Relaxed structures from a DFT study of AlHF adsorbed on W(110)

They can include metastable forms and reference structures, such as a clean host or a free molecule. Learned potentials proposed many of the starting structures, and made any amorphous part.

A slab (AlFHW64), relaxed in rev-vdW-DF2 with the first 32 atoms held:
67
Lattice="10.9878 0 0 -3.6626 10.3594 0 0 0 22.5" pbc="T T F"
W 0 0 6
W 2.747 0 6
W 5.494 0 6
W 8.241 0 6
W -0.916 2.59 6
W 1.831 2.59 6
W 4.578 2.59 6
W 7.325 2.59 6
W -1.831 5.18 6
W 0.916 5.18 6
W 3.663 5.18 6
W 6.41 5.18 6
W -2.747 7.769 6
W 0 7.769 6
W 2.747 7.769 6
W 5.494 7.769 6
W 0.916 1.295 8.243
W 3.663 1.295 8.243
W 6.41 1.295 8.243
W 9.156 1.295 8.243
W 0 3.885 8.243
W 2.747 3.885 8.243
W 5.494 3.885 8.243
W 8.241 3.885 8.243
W -0.916 6.475 8.243
W 1.831 6.475 8.243
W 4.578 6.475 8.243
W 7.325 6.475 8.243
W -1.831 9.064 8.243
W 0.916 9.064 8.243
W 3.663 9.064 8.243
W 6.41 9.064 8.243
W -0.003 0.007 10.49
W 1.827 2.591 10.49
W 4.57 2.578 10.47
W 7.324 2.586 10.493
W 10.065 2.595 10.492
W 0.914 5.179 10.488
W 3.66 5.177 10.493
W 6.406 5.174 10.476
W 9.15 5.186 10.493
W -2.739 7.781 10.47
W 0.008 7.769 10.49
W 2.754 7.765 10.491
W 5.502 7.765 10.493
W -0.918 10.356 10.492
W 1.834 10.355 10.49
W 4.578 10.358 10.488
W 3.673 1.31 12.65
W -1.823 9.076 12.637
W 0.916 1.303 12.656
W 6.421 1.29 12.664
W 9.156 1.299 12.661
W 5.468 3.849 12.665
W -0.015 3.886 12.661
W 2.738 3.893 12.665
W 8.225 3.871 12.686
W -0.893 6.473 12.65
W 1.834 6.475 12.661
W 4.568 6.455 12.685
W 7.352 6.513 12.722
W 0.922 9.067 12.656
W 3.668 9.051 12.66
W 6.4 9.085 12.651
H 7.431 6.652 14.536
Al 6.42 5.174 14.751
F 6.319 5.032 16.403

A slab (AlFHW64), relaxed in rev-vdW-DF2 with the first 32 atoms held:
67
Lattice="10.9878 0 0 -3.6626 10.3594 0 0 0 22.5" pbc="T T F"
W 0 0 6
W 2.747 0 6
W 5.494 0 6
W 8.241 0 6
W -0.916 2.59 6
W 1.831 2.59 6
W 4.578 2.59 6
W 7.325 2.59 6
W -1.831 5.18 6
W 0.916 5.18 6
W 3.663 5.18 6
W 6.41 5.18 6
W -2.747 7.769 6
W 0 7.769 6
W 2.747 7.769 6
W 5.494 7.769 6
W 0.916 1.295 8.243
W 3.663 1.295 8.243
W 6.41 1.295 8.243
W 9.156 1.295 8.243
W 0 3.885 8.243
W 2.747 3.885 8.243
W 5.494 3.885 8.243
W 8.241 3.885 8.243
W -0.916 6.475 8.243
W 1.831 6.475 8.243
W 4.578 6.475 8.243
W 7.325 6.475 8.243
W -1.831 9.064 8.243
W 0.916 9.064 8.243
W 3.663 9.064 8.243
W 6.41 9.064 8.243
W 5.479 0.01 10.504
W 8.234 0.002 10.486
W -0.915 2.591 10.49
W 1.842 2.582 10.488
W 4.586 2.599 10.48
W 7.33 2.588 10.492
W -1.824 5.174 10.498
W 0.915 5.178 10.49
W 3.666 5.196 10.468
W 6.414 5.178 10.493
W -2.744 7.766 10.493
W 0.004 7.766 10.492
W 2.743 7.775 10.486
W 5.494 7.769 10.49
W -0.922 10.349 10.48
W 7.311 10.35 10.468
W 0.88 1.262 12.635
W 2.766 3.929 12.635
W 4.573 6.466 12.641
W 6.416 9.072 12.641
W 6.423 1.292 12.666
W 9.147 1.3 12.664
W 0.025 3.867 12.7
W 5.508 3.879 12.654
W 8.254 3.886 12.661
W -0.912 6.462 12.661
W 1.823 6.482 12.664
W 7.323 6.476 12.665
W -1.822 9.053 12.653
W 0.923 9.053 12.666
W 3.665 9.063 12.655
W 3.68 1.282 12.78
H 3.778 1.214 14.587
Al 2.242 2.3 14.747
F 2.027 2.452 16.386
